Relaxed point defects in TiSi2 (Cmcm)

Each is one defect in a periodic cell, named by the atoms that it adds and removes. Nearby atoms may have rearranged, and its site needn't be the most stable one. Unless it was free, the lattice is the bulk crystal's, which may come from another functional.

One Ti vacancy (Si36Ti17), relaxed in r2SCAN:
53
Lattice="5.2891 -6.7546 3.5667 5.2891 6.7546 3.5667 0 0 10.7001" pbc="T T T"
Si 1.655 0.878 2.624
Ti 3.541 -1.419 2.672
Si 3.524 3.371 2.675
Si 1.772 -0.755 4.428
Ti 3.527 1.37 4.449
Si 3.547 -3.433 4.463
Si 5.289 -0.787 4.458
Si 5.289 3.386 4.458
Si 5.286 -3.481 6.203
Ti 3.529 -1.409 6.235
Ti 7.037 -1.419 6.245
Si 1.78 0.775 6.238
Si 5.289 0.782 6.245
Si 3.522 3.366 6.235
Si 7.054 3.371 6.242
Si 8.923 0.878 6.293
Ti 5.283 5.362 6.254
Ti 5.289 -5.362 8.049
Si 3.525 -3.368 8.029
Si 7.049 -3.372 8.03
Si 5.287 -0.816 8.019
Si 1.772 -0.741 8.05
Si 8.848 -0.715 8.018
Ti 3.529 1.377 8.033
Ti 7.064 1.383 8.025
Si 5.292 3.389 8.021
Si 5.289 -3.369 9.808
Ti 3.527 -1.393 9.82
Ti 7.051 -1.393 9.797
Si 5.289 0.761 9.808
Si 8.921 0.874 9.752
Si 3.533 3.373 9.813
Si 7.045 3.373 9.803
Ti 5.289 5.378 9.808
Si 1.657 0.874 9.865
Ti 5.289 -5.362 11.568
Si 3.529 -3.372 11.587
Si 7.053 -3.368 11.587
Si 5.291 -0.816 11.598
Si 1.73 -0.715 11.598
Si 8.806 -0.741 11.567
Ti 3.514 1.383 11.591
Ti 7.049 1.377 11.584
Si 5.286 3.389 11.595
Si 5.292 -3.481 13.413
Ti 7.049 -1.409 13.382
Si 5.289 0.782 13.372
Si 8.798 0.775 13.379
Si 7.056 3.366 13.382
Ti 5.295 5.362 13.363
Si 7.031 -3.433 15.154
Si 8.806 -0.755 15.189
Ti 7.052 1.37 15.167

One Si vacancy (Si35Ti18), relaxed in r2SCAN:
53
Lattice="5.2891 -6.7546 3.5667 5.2891 6.7546 3.5667 0 0 10.7001" pbc="T T T"
Ti 3.498 -1.381 2.636
Si 1.755 0.797 2.667
Si 3.532 3.371 2.679
Ti 5.289 -5.36 4.458
Si 3.543 -3.315 4.457
Si 1.807 -0.772 4.458
Ti 3.487 1.415 4.461
Si 5.289 3.372 4.458
Si 5.288 0.515 6.036
Si 5.286 -3.335 6.223
Si 1.753 0.79 6.248
Si 8.823 0.797 6.25
Si 3.533 3.365 6.238
Si 7.046 3.371 6.238
Ti 5.296 5.379 6.246
Ti 3.493 -1.386 6.282
Ti 7.08 -1.381 6.281
Ti 5.291 -5.36 8.021
Si 3.521 -3.364 8.024
Si 7.046 -3.354 8.022
Si 1.75 -0.783 8.033
Si 8.821 -0.788 8.034
Si 5.289 -0.745 8.008
Ti 3.542 1.383 8.006
Ti 7.035 1.39 8.006
Si 5.289 3.378 8.013
Si 5.289 -3.377 9.808
Ti 3.533 -1.382 9.807
Ti 7.045 -1.382 9.81
Si 1.775 0.807 9.809
Si 5.289 0.807 9.808
Si 8.803 0.807 9.808
Si 3.529 3.369 9.81
Si 7.049 3.369 9.807
Ti 5.289 5.362 9.808
Ti 5.288 -5.36 11.596
Si 3.532 -3.354 11.594
Si 7.057 -3.364 11.593
Si 1.757 -0.788 11.583
Si 8.828 -0.783 11.583
Si 5.29 -0.745 11.609
Ti 3.543 1.39 11.61
Ti 7.037 1.383 11.611
Si 5.289 3.378 11.603
Ti 7.086 -1.386 13.334
Si 5.292 -3.335 13.394
Si 8.825 0.79 13.369
Si 7.045 3.365 13.378
Ti 5.282 5.379 13.371
Si 5.291 0.515 13.581
Si 7.035 -3.315 15.16
Si 8.771 -0.772 15.159
Ti 7.092 1.415 15.156
